Relaxed structures from a DFT study of these cases:
- an N vacancy with added 2 H near the interface of SiO2 on GaN(1-100)
- an N vacancy near the interface of SiO2 on GaN(1-100)

They can include metastable forms and reference structures, such as a clean host or a free molecule. Learned potentials proposed many of the starting structures, and made any amorphous part.

A periodic cell (Ga80H6N79O70Si35, net moment 1 μB), relaxed in r2SCAN:
270
Lattice="12.7344 0 0 0 10.3688 0 -0.7418 0.9081 25.2844" pbc="T T T"
Ga 10.884 2.737 0.619
Ga 1.382 2.809 0.648
N 10.858 4.715 0.56
N 1.365 4.763 0.643
N 4.562 4.833 0.581
Ga 10.922 7.946 0.647
Ga 1.378 8.058 0.592
N 10.832 9.9 0.649
N 1.444 10.046 0.567
N 7.7 4.623 0.704
Ga 4.534 8.048 0.729
Ga 7.729 8.017 0.665
Ga 4.58 2.884 0.765
N 4.607 10.011 0.782
Ga 7.715 2.705 0.928
N 7.684 9.979 0.88
Ga 12.508 0.253 1.479
Ga 12.477 5.446 1.502
Ga 2.955 5.491 1.542
N 2.964 2.245 1.64
N 12.504 2.2 1.558
Ga 6.143 5.437 1.622
Ga 9.299 5.384 1.597
N 9.324 7.33 1.614
N 2.916 7.432 1.627
N 6.139 7.377 1.635
N 12.541 7.399 1.58
Ga 9.322 0.222 1.713
Ga 2.973 0.293 1.65
N 9.378 2.163 1.724
Ga 6.129 0.271 1.799
N 6.092 2.21 1.803
Ga 12.499 2.847 3.397
N 2.954 4.832 3.386
N 9.322 4.793 3.439
N 12.495 4.808 3.354
Ga 9.331 8 3.447
Ga 12.517 8.039 3.407
N 12.511 9.999 3.353
Ga 9.35 2.843 3.512
Ga 2.95 2.878 3.46
N 6.132 4.82 3.459
Ga 2.932 8.047 3.455
Ga 6.14 8.021 3.472
N 2.949 10.004 3.457
N 9.332 9.953 3.512
Ga 6.129 2.872 3.573
N 6.131 9.968 3.574
Ga 1.34 0.28 4.335
N 1.347 2.233 4.347
Ga 1.347 5.46 4.31
Ga 10.931 5.45 4.333
Ga 4.522 0.277 4.413
Ga 7.746 0.256 4.425
Ga 10.946 0.255 4.355
N 4.516 2.229 4.418
N 7.749 2.212 4.422
N 10.948 2.209 4.387
Ga 4.526 5.47 4.353
Ga 7.737 5.452 4.371
N 1.347 7.41 4.372
N 4.528 7.413 4.373
N 7.737 7.394 4.383
N 10.94 7.399 4.359
Ga 1.348 2.876 6.183
Ga 4.534 2.88 6.231
Ga 7.745 2.87 6.24
Ga 10.925 2.87 6.209
N 1.353 4.829 6.155
N 4.54 4.831 6.186
N 7.737 4.821 6.201
N 10.921 4.823 6.173
Ga 1.354 8.059 6.203
Ga 4.537 8.058 6.208
Ga 7.736 8.051 6.217
Ga 10.933 8.051 6.199
N 1.348 10.013 6.173
N 4.527 10.006 6.227
N 7.739 10 6.245
N 10.931 10.002 6.193
Ga 2.93 0.289 7.11
Ga 6.128 0.281 7.118
Ga 9.344 0.283 7.124
Ga 12.509 0.282 7.119
N 2.935 2.24 7.108
N 6.139 2.236 7.124
N 9.339 2.236 7.146
N 12.506 2.236 7.121
Ga 2.941 5.474 7.088
Ga 6.137 5.472 7.1
Ga 9.335 5.466 7.108
Ga 12.506 5.473 7.1
N 2.946 7.425 7.124
N 6.13 7.422 7.125
N 9.339 7.417 7.111
N 12.515 7.424 7.152
Ga -0.24 2.894 8.944
Ga 2.946 2.889 8.929
Ga 6.146 2.893 8.948
N -0.233 4.85 8.937
N 2.948 4.841 8.917
N 6.142 4.843 8.928
N 9.332 4.836 8.941
Ga 9.341 8.078 8.939
N -0.229 10.018 8.948
N 2.935 10.028 8.933
N 6.12 10.016 8.938
Ga 9.327 2.887 8.983
Ga -0.209 8.07 9.002
Ga 2.955 8.083 8.959
Ga 6.128 8.069 8.963
N 9.333 10.03 8.957
N 1.354 2.238 9.824
N 4.55 2.243 9.832
Ga 1.364 5.511 9.834
Ga 4.545 5.491 9.826
N 7.747 7.422 9.833
Ga 7.71 10.677 9.827
N 7.72 2.261 9.902
N 10.92 2.256 9.901
Ga 7.739 5.468 9.857
Ga 10.907 5.488 9.877
N 4.526 7.442 9.911
N 10.909 7.44 9.894
N 1.412 7.456 9.943
Ga 1.355 10.647 9.879
Ga 4.524 10.654 9.851
Ga 10.932 10.667 9.879
Ga 1.363 2.92 11.606
Ga 4.546 2.901 11.633
N 1.368 4.883 11.643
N 4.549 4.857 11.633
Ga 7.752 8.092 11.629
N 7.681 10.038 11.627
Ga 10.932 2.922 11.732
N 7.73 4.84 11.684
N 10.895 4.869 11.709
Ga 10.914 8.097 11.728
N 1.358 10.016 11.696
N 4.493 10.024 11.664
N 10.938 10.032 11.705
Ga 7.695 2.904 11.755
Ga 1.438 8.104 11.826
Ga 4.533 8.09 11.761
O -0.184 7.353 12.394
N 2.945 2.293 12.5
N 6.186 7.39 12.543
Ga 9.294 10.66 12.528
N -0.183 2.242 12.603
N 9.321 2.223 12.583
Ga -0.223 5.437 12.604
Ga 6.131 5.428 12.605
Ga 2.964 5.475 12.578
Ga 6.094 10.608 12.614
N 6.089 2.2 12.702
N 9.313 7.554 12.708
Ga -0.21 10.606 12.728
Ga 2.931 10.679 12.669
Ga 9.292 5.477 12.762
N 3.008 7.441 13
H 9.329 2.488 13.571
H 11.325 6.452 13.943
Si 2.927 2.953 14.134
O 2.967 4.541 14.105
O 5.904 9.589 14.124
H 2.84 10.338 14.145
Si 0.049 2.88 14.221
O -0.14 4.47 14.171
O 6.088 4.465 14.162
Si 6.193 8.018 14.185
O 8.997 9.946 14.154
H -0.19 10.041 14.16
Si 5.803 2.9 14.32
Si 9.025 8.36 14.3
O 1.526 2.44 14.77
O 4.306 2.439 14.804
O 5.03 7.088 14.84
Si 3.461 7.535 14.794
O 7.633 7.705 14.845
O 11.7 2.115 15.152
Si 11.1 6.728 15.339
O 6.718 2.206 15.436
O 10.165 8.033 15.375
O 3.574 8.937 15.649
O 2.561 6.552 15.724
O 10.26 5.504 15.905
O -0.283 7.124 16.085
O 8.605 3.603 16.403
Si 11.647 2.065 16.762
Si 7.473 2.533 16.809
Si 9.825 4.438 17.009
O 10.721 0.84 17.253
O 8.105 1.125 17.256
O 11.079 3.481 17.274
Si 2.653 6.348 17.348
Si 3.815 9.062 17.264
O 0.378 1.955 17.418
Si -0.076 7.431 17.66
O 2.655 10.101 17.718
O 3.251 4.934 17.848
O 3.629 7.546 17.842
O 0.236 9.001 17.891
O 6.622 3.139 18.043
O 1.188 6.492 18.035
O 5.203 9.555 17.965
Si 9.388 0.846 18.173
O 9.426 5.172 18.373
O 11.3 7.066 18.432
Si 1.432 9.723 18.706
O 9.187 9.804 18.873
Si 0.655 2.149 19.008
O 9.525 2.07 19.248
O 1.845 3.172 19.23
Si 3.162 4.069 19.224
Si 10.078 6.377 19.225
Si 5.96 2.662 19.446
O 4.419 3.089 19.366
O 8.844 7.362 19.511
Si 5.603 9.919 19.521
O 0.989 11.027 19.543
O 6.101 1.075 19.585
O 1.993 8.616 19.722
O 12.093 2.734 19.762
Si 8.512 8.858 19.988
O 6.895 9.056 20.046
Si 10.688 2.24 20.38
O 3.099 5.024 20.525
O 4.271 9.805 20.468
O 10.717 5.775 20.578
O 6.657 3.281 20.78
O 10.933 0.762 20.928
Si 3.055 8.804 20.918
O 5.605 5.614 21.141
O 3.838 7.45 21.201
O 8.341 5.179 21.366
O 9.331 9.104 21.381
O 10.213 3.314 21.482
Si 4.042 5.903 21.482
Si 6.829 4.658 21.606
Si 9.914 4.89 21.66
O 12.04 8.908 21.821
Si 10.701 9.844 21.862
O 2.073 9.186 22.128
Si 0.592 9.279 22.782
O 3.58 5.677 23.04
O 10.429 5.4 23.117
O 0.312 10.869 23.077
O 6.697 4.648 23.223
O 10.562 10.434 23.354
O 2.619 0.914 23.809
O 8.215 11.043 23.8
O 5.425 11.076 23.853
O 8.3 6.586 23.959
O 5.646 6.825 24.094
O 0.578 8.425 24.147
Si 1.079 1.298 24.226
Si 9.736 1.049 24.294
O 0.761 2.861 24.327
Si 6.911 5.859 24.263
Si 9.884 6.403 24.262
Si 4.05 6.584 24.3
O 10.063 2.618 24.377
O 10.465 7.877 24.393
O 3.462 8.058 24.45
H 7.062 8.732 24.441
Si 6.859 1.161 24.523
Si 4.026 1.311 24.465
O 4.084 2.905 24.506
O 6.962 2.73 24.659
H 0.629 6.023 24.966

A periodic cell (Ga80H6N79O70Si35, charge +3), relaxed in r2SCAN:
270
Lattice="12.7344 0 0 0 10.3688 0 -0.7418 0.9081 25.2844" pbc="T T T"
N 10.844 4.706 0.525
Ga 10.863 2.731 0.618
Ga 1.364 2.791 0.643
N 4.541 4.829 0.599
Ga 10.899 7.935 0.64
Ga 1.361 8.037 0.605
N 10.818 9.889 0.635
N 1.429 10.023 0.579
N 7.679 4.617 0.724
N 1.349 4.745 0.655
Ga 7.708 8.008 0.674
Ga 4.56 2.876 0.766
Ga 4.514 8.049 0.754
N 4.588 10.004 0.799
Ga 7.696 2.696 0.926
N 7.665 9.969 0.891
Ga 12.489 0.238 1.466
Ga 12.454 5.431 1.487
N 12.483 2.187 1.565
Ga 6.123 5.428 1.635
Ga 9.287 5.373 1.585
Ga 2.935 5.477 1.554
N 9.308 7.317 1.627
N 12.515 7.381 1.587
Ga 9.307 0.21 1.703
Ga 2.954 0.282 1.654
N 2.944 2.232 1.652
N 9.36 2.152 1.734
N 2.896 7.416 1.654
N 6.12 7.368 1.659
Ga 6.112 0.263 1.802
N 6.073 2.202 1.813
Ga 12.478 2.833 3.392
N 2.935 4.818 3.413
N 12.472 4.795 3.364
Ga 9.308 7.987 3.445
Ga 12.494 8.024 3.403
N 12.49 9.984 3.362
Ga 9.328 2.832 3.511
Ga 2.931 2.864 3.461
N 6.11 4.81 3.488
N 9.301 4.782 3.451
Ga 2.912 8.035 3.466
Ga 6.119 8.01 3.482
N 9.311 9.94 3.518
N 2.93 9.991 3.476
Ga 6.108 2.862 3.574
N 6.111 9.957 3.588
Ga 10.924 0.244 4.342
Ga 1.319 0.267 4.327
Ga 1.324 5.447 4.308
Ga 10.908 5.438 4.327
Ga 7.725 0.245 4.417
Ga 4.504 0.264 4.413
N 1.325 2.22 4.364
N 4.496 2.216 4.439
N 7.729 2.201 4.442
N 10.926 2.197 4.402
Ga 7.716 5.44 4.376
Ga 4.505 5.458 4.367
N 1.324 7.396 4.392
N 4.507 7.401 4.406
N 7.717 7.382 4.409
N 10.916 7.385 4.375
Ga 1.33 2.866 6.178
Ga 4.515 2.87 6.234
Ga 7.717 2.861 6.241
Ga 10.9 2.861 6.202
N 1.332 4.819 6.185
N 4.516 4.821 6.23
N 7.71 4.813 6.24
N 10.896 4.813 6.201
Ga 1.339 8.048 6.201
Ga 4.515 8.045 6.222
Ga 7.707 8.04 6.222
Ga 10.905 8.041 6.188
N 1.331 10.003 6.193
N 4.513 9.994 6.249
N 10.903 9.993 6.209
N 7.711 9.988 6.259
Ga 2.919 0.279 7.099
Ga 6.107 0.272 7.125
Ga 9.309 0.275 7.101
Ga 12.487 0.277 7.092
N 2.913 2.23 7.133
N 12.482 2.228 7.139
Ga 2.917 5.469 7.104
Ga 6.109 5.465 7.123
Ga 9.311 5.462 7.108
Ga 12.485 5.466 7.09
N 9.318 7.409 7.141
N 6.118 2.228 7.159
N 9.314 2.229 7.171
N 2.92 7.416 7.168
N 6.107 7.412 7.169
N 12.491 7.413 7.16
Ga -0.259 2.893 8.929
Ga 2.94 2.889 8.925
Ga 9.307 8.069 8.941
Ga 6.118 2.884 8.961
Ga 9.285 2.889 8.975
N -0.253 4.842 8.976
N 2.915 4.839 8.974
N 6.106 4.837 8.998
N 9.309 4.838 8.996
Ga -0.23 8.066 8.966
Ga 2.936 8.069 8.988
Ga 6.093 8.064 8.985
N -0.254 10.02 8.965
N 2.936 10.015 8.952
N 6.102 10.011 8.973
N 9.286 10.021 8.966
N 1.329 2.241 9.84
Ga 10.906 5.492 9.848
Ga 1.368 10.655 9.806
Ga 7.68 10.681 9.844
Ga 10.87 10.68 9.79
N 4.527 2.238 9.87
N 10.892 2.261 9.918
Ga 1.335 5.521 9.851
Ga 4.503 5.491 9.879
Ga 7.7 5.475 9.86
N 7.728 7.419 9.877
N 10.897 7.432 9.914
Ga 4.515 10.646 9.874
N 7.7 2.269 9.95
N 4.497 7.435 9.974
N 1.36 7.455 9.974
Ga 1.403 2.934 11.587
Ga 7.719 8.123 11.641
Ga 4.541 2.895 11.656
Ga 10.838 2.886 11.719
N 1.322 4.898 11.712
N 4.496 4.853 11.724
Ga 11.057 8.131 11.704
N 1.368 10.031 11.692
N 4.491 10.011 11.705
N 7.67 10.05 11.67
N 10.867 10.072 11.691
Ga 7.656 2.89 11.789
N 10.873 4.836 11.809
N 7.732 4.851 11.776
Ga 1.172 8.086 11.832
Ga 4.486 8.073 11.819
Ga -0.238 10.745 12.252
N 2.933 2.27 12.514
Ga 9.286 5.639 12.483
N -0.21 2.247 12.596
N 6.191 7.404 12.594
Ga 9.24 10.674 12.576
N 6.07 2.208 12.748
N 9.284 2.233 12.65
Ga -0.243 5.225 12.7
Ga 2.936 5.489 12.693
Ga 6.087 5.462 12.657
N 9.382 7.535 12.708
Ga 2.949 10.641 12.691
Ga 6.074 10.604 12.665
N 2.992 7.417 13.1
H -0.383 7.468 13.505
H 9.301 2.486 13.64
O 12.148 6.611 13.971
Si 2.877 2.845 14.155
O 2.58 4.434 14.179
O 6.035 4.497 14.197
Si 6.241 8.019 14.246
O 5.999 9.597 14.189
O 9.13 9.896 14.188
H 2.827 10.291 14.161
Si 0.067 2.522 14.284
Si 9.106 8.315 14.323
Si 5.786 2.928 14.361
O 0.049 4.2 14.381
H 1.01 4.484 14.589
O 1.545 2.122 14.772
O 4.276 2.494 14.826
O 5.077 7.096 14.905
Si 3.497 7.535 14.889
O 7.715 7.664 14.852
O 11.646 1.777 15.094
O 10.234 5.33 15.235
O 10.334 7.954 15.303
Si 11.205 6.626 15.378
O 6.673 2.254 15.492
O 3.614 8.96 15.676
O 2.618 6.537 15.832
O 8.246 4.032 16.395
O -0.47 6.673 16.519
Si 9.71 4.593 16.65
Si 11.499 2 16.727
Si 7.425 2.697 16.849
O 10.694 3.371 16.902
O 8.324 1.397 17.103
O 0.246 2.262 17.27
Si 3.873 9.135 17.297
O 10.785 0.761 17.437
Si 2.751 6.378 17.489
O 0.408 8.962 17.61
O 2.735 10.218 17.696
O 9.833 5.691 17.789
Si 0.017 7.413 17.892
O 3.673 7.635 17.901
O 3.395 4.983 17.968
O 5.268 9.601 17.978
Si 9.352 0.893 18.225
O 6.594 3.097 18.154
O 1.306 6.494 18.211
Si 1.428 9.82 18.562
O 8.936 9.845 18.796
Si 0.547 2.289 18.882
O 11.514 7.373 18.904
O 1.763 3.266 19.111
Si 10.185 6.486 19.17
O 0.828 0.754 19.27
O 9.457 2.079 19.327
O 4.317 2.862 19.286
Si 3.177 3.988 19.254
Si 5.881 2.57 19.522
O 8.879 7.359 19.486
Si 5.603 9.858 19.582
O 6.145 1.001 19.691
O 11.981 2.826 19.658
O 1.87 8.774 19.679
Si 8.466 8.84 19.979
O 6.847 8.937 20.106
Si 10.674 2.232 20.409
O 10.578 5.49 20.355
O 4.24 9.708 20.468
O 3.162 4.772 20.651
O 6.449 3.271 20.861
Si 2.962 8.76 20.868
O 11.018 11.105 20.852
O 3.593 7.307 20.968
O 5.58 5.697 21.181
O 9.34 9.143 21.314
O 8.262 5.078 21.352
Si 3.99 5.863 21.489
O 10.198 3.234 21.572
Si 6.732 4.654 21.647
Si 9.837 4.812 21.62
O 12.017 8.868 21.839
Si 10.717 9.852 21.829
O 2.043 9.094 22.135
Si 0.569 9.22 22.805
O 10.393 5.474 23.001
O 3.543 5.735 23.053
O 0.306 10.815 23.09
O 6.612 4.651 23.261
O 10.54 10.484 23.294
O 2.604 0.883 23.815
O 8.192 11.023 23.806
O 8.265 6.563 23.948
O 5.405 11.059 23.865
O 5.618 6.851 24.14
Si 1.065 1.265 24.229
Si 9.857 6.407 24.216
O 0.55 8.374 24.173
Si 9.713 1.052 24.278
O 0.737 2.826 24.334
Si 6.871 5.865 24.284
Si 4.023 6.605 24.326
O 10.029 2.621 24.383
O 10.422 7.886 24.378
Si 6.839 1.148 24.527
Si 4.006 1.296 24.47
O 4.058 2.891 24.514
O 3.429 8.074 24.479
H 7.062 8.718 24.454
O 6.95 2.716 24.664
H 0.622 6.013 24.98

A periodic cell (Ga80H6N79O70Si35, charge +3), relaxed in r2SCAN:
270
Lattice="12.7344 0 0 0 10.3688 0 -0.7418 0.9081 25.2844" pbc="T T T"
N 10.838 4.721 0.513
Ga 10.86 2.745 0.605
Ga 1.361 2.803 0.633
N 4.537 4.848 0.612
Ga 1.357 8.05 0.602
Ga 10.895 7.95 0.632
N 10.815 9.903 0.627
N 1.427 10.034 0.572
N 7.672 4.633 0.719
N 1.347 4.759 0.651
Ga 7.699 8.026 0.66
Ga 4.556 2.893 0.763
Ga 4.51 8.07 0.757
N 4.585 10.024 0.793
Ga 7.691 2.712 0.918
N 7.661 9.988 0.881
Ga 12.486 0.253 1.456
Ga 12.449 5.444 1.477
Ga 2.95 0.297 1.648
N 2.94 2.248 1.648
N 12.48 2.201 1.556
Ga 6.121 5.445 1.637
Ga 9.281 5.387 1.575
Ga 2.929 5.492 1.557
N 9.297 7.332 1.61
N 12.509 7.393 1.58
Ga 9.303 0.226 1.692
N 9.356 2.168 1.723
N 2.892 7.431 1.653
N 6.117 7.385 1.654
Ga 6.109 0.281 1.795
N 6.07 2.219 1.808
Ga 12.474 2.846 3.383
N 2.931 4.831 3.415
N 9.293 4.796 3.441
N 12.467 4.807 3.357
Ga 9.294 8.001 3.426
Ga 12.488 8.036 3.393
N 12.485 9.998 3.354
Ga 9.321 2.845 3.501
Ga 2.927 2.878 3.457
N 6.105 4.823 3.487
Ga 2.909 8.05 3.461
Ga 6.113 8.026 3.475
N 2.927 10.006 3.471
N 9.302 9.954 3.507
Ga 6.104 2.876 3.57
N 6.105 9.972 3.581
Ga 1.314 0.281 4.318
Ga 10.915 0.258 4.328
Ga 10.9 5.449 4.315
Ga 1.319 5.459 4.303
N 10.902 7.396 4.348
Ga 4.501 0.279 4.409
Ga 7.718 0.259 4.41
N 1.32 2.233 4.358
N 4.493 2.231 4.437
N 7.725 2.215 4.438
N 10.92 2.21 4.392
Ga 4.502 5.471 4.368
Ga 7.712 5.453 4.373
N 1.32 7.408 4.38
N 4.504 7.414 4.401
N 7.708 7.395 4.4
Ga 1.328 2.878 6.172
Ga 4.513 2.882 6.232
Ga 7.712 2.872 6.238
Ga 10.891 2.871 6.193
N 1.331 4.831 6.181
N 4.516 4.833 6.231
N 7.703 4.824 6.236
N 10.884 4.823 6.19
Ga 1.338 8.061 6.184
Ga 4.514 8.058 6.216
Ga 7.692 8.051 6.212
Ga 10.877 8.054 6.152
N 1.327 10.015 6.186
N 4.51 10.006 6.245
N 10.89 10.005 6.194
N 7.699 10 6.253
Ga 2.917 0.291 7.092
Ga 6.102 0.283 7.127
Ga 9.299 0.287 7.094
Ga 12.475 0.294 7.07
N 2.91 2.242 7.13
N 12.477 2.242 7.129
Ga 2.915 5.482 7.101
Ga 6.109 5.474 7.129
Ga 9.302 5.471 7.106
Ga 12.475 5.468 7.075
N 9.299 7.419 7.121
N 12.467 7.415 7.093
N 6.115 2.24 7.162
N 9.309 2.24 7.167
N 2.921 7.43 7.158
N 6.098 7.422 7.176
Ga 2.942 2.901 8.923
Ga 12.464 2.907 8.921
Ga 9.276 8.077 8.922
Ga 12.435 8.073 8.867
N 12.465 10.03 8.941
Ga 6.119 2.893 8.966
Ga 9.281 2.897 8.973
N 6.114 4.848 9.007
N 9.301 4.844 8.991
N -0.262 4.853 8.965
N 2.919 4.851 8.973
Ga 2.94 8.086 8.975
Ga 6.089 8.07 8.994
N 2.933 10.03 8.95
N 6.095 10.017 8.978
N 9.271 10.031 8.956
N 1.325 2.269 9.836
Ga 1.329 5.517 9.841
N 1.325 7.453 9.843
Ga 1.355 10.691 9.773
Ga 10.856 10.69 9.782
N 4.526 2.241 9.872
N 10.891 2.271 9.914
Ga 4.507 5.494 9.885
Ga 7.71 5.482 9.884
Ga 10.895 5.5 9.851
N 7.715 7.427 9.893
N 10.857 7.441 9.867
Ga 4.512 10.65 9.882
Ga 7.674 10.689 9.851
N 7.699 2.279 9.957
N 4.487 7.443 10.006
Ga 0.719 8.184 11.486
Ga 1.409 2.958 11.593
N 1.324 10.027 11.649
Ga 4.547 2.885 11.663
Ga 10.851 2.921 11.713
N 1.346 4.936 11.727
N 4.527 4.851 11.72
Ga 7.755 8.123 11.665
Ga 11.005 8.121 11.696
N 4.494 10.002 11.725
N 7.671 10.053 11.677
N 10.849 10.088 11.677
Ga 7.671 2.905 11.796
N 7.772 4.865 11.811
N 10.902 4.855 11.794
Ga 4.583 8.08 11.85
Ga -0.268 10.778 12.249
N 2.93 2.238 12.51
N -0.195 2.271 12.589
N 9.3 2.259 12.649
Ga 9.342 5.64 12.565
Ga 9.242 10.704 12.568
N 6.081 2.206 12.748
Ga -0.222 5.307 12.732
Ga 2.978 5.426 12.723
Ga 6.122 5.449 12.676
N 6.242 7.395 12.654
N 9.406 7.56 12.715
Ga 2.918 10.61 12.676
Ga 6.086 10.607 12.685
H 2.385 7.803 13.33
N 3.28 7.307 13.356
H 9.318 2.502 13.641
O 12.128 6.686 13.819
H 2.753 10.153 14.122
Si 2.889 2.823 14.16
O 2.662 4.403 14.185
O 5.967 4.481 14.205
O 6.045 9.594 14.207
O 9.193 9.952 14.191
Si 0.08 2.478 14.284
Si 6.373 8.033 14.304
Si 9.224 8.374 14.343
Si 5.773 2.904 14.365
O -0.091 4.136 14.416
O 1.559 2.103 14.777
O 4.281 2.401 14.818
O 7.85 7.718 14.887
H 0.52 4.561 15.047
O 11.71 1.618 15.056
O 10.141 5.444 15.138
O 5.354 7.059 15.105
Si 3.777 7.398 15.126
Si 11.293 6.654 15.201
O 10.458 8.021 15.305
O 6.681 2.258 15.493
O 3.743 8.878 15.78
O 2.878 6.382 15.995
O 8.155 4.112 16.422
O -0.413 6.538 16.404
Si 9.658 4.638 16.532
Si 11.454 2.001 16.644
O 10.576 3.332 16.594
Si 7.413 2.72 16.856
O 8.354 1.443 17.078
O 0.154 2.435 17.223
O 10.796 0.788 17.446
Si 3.922 9.127 17.398
O 0.489 8.865 17.483
Si 2.848 6.332 17.656
O 2.762 10.209 17.715
O 9.891 5.606 17.764
Si 0.055 7.324 17.765
O 3.695 7.649 18.053
O 5.314 9.612 18.052
Si 9.356 0.932 18.218
O 6.559 3.01 18.177
O 3.499 4.976 18.21
O 1.329 6.423 18.194
Si 1.4 9.788 18.488
Si 0.498 2.304 18.821
O 11.556 7.338 18.782
O 8.909 9.901 18.806
O 0.696 0.728 19.076
O 1.779 3.186 19.089
Si 10.221 6.477 19.095
O 9.464 2.13 19.305
O 4.31 2.732 19.361
Si 3.188 3.873 19.377
O 8.93 7.386 19.37
Si 5.888 2.507 19.575
O 11.986 2.851 19.674
O 1.804 8.815 19.681
Si 5.635 9.803 19.667
O 6.16 0.949 19.84
Si 8.502 8.83 19.952
O 6.888 8.874 20.141
O 10.581 5.546 20.344
Si 10.663 2.27 20.407
O 4.261 9.549 20.512
O 3.145 4.562 20.825
Si 2.912 8.675 20.848
O 10.989 0.771 20.859
O 6.459 3.294 20.864
O 3.381 7.149 20.884
O 5.512 5.7 21.195
O 8.234 5.148 21.314
O 9.38 9.11 21.287
O 10.163 3.284 21.549
Si 3.915 5.791 21.522
Si 6.713 4.692 21.631
Si 9.811 4.866 21.589
O 12.028 8.884 21.823
Si 10.726 9.863 21.818
O 2.047 9.049 22.142
Si 0.573 9.215 22.802
O 10.364 5.505 22.982
O 3.503 5.752 23.095
O 0.317 10.813 23.08
O 6.627 4.679 23.248
O 10.538 10.485 23.289
O 2.606 0.895 23.806
O 8.191 11.041 23.797
O 5.403 11.08 23.856
O 8.253 6.603 23.957
O 5.606 6.864 24.136
Si 1.065 1.273 24.219
Si 9.846 6.431 24.206
O 0.538 8.377 24.175
Si 9.714 1.062 24.267
O 0.733 2.833 24.326
Si 6.865 5.888 24.279
Si 4.013 6.628 24.344
O 10.036 2.63 24.372
O 10.423 7.904 24.371
H 7.035 8.746 24.438
Si 6.837 1.168 24.517
Si 4.004 1.314 24.463
O 4.052 2.909 24.511
O 3.425 8.099 24.485
O 6.947 2.737 24.653
H 0.624 6.03 24.976
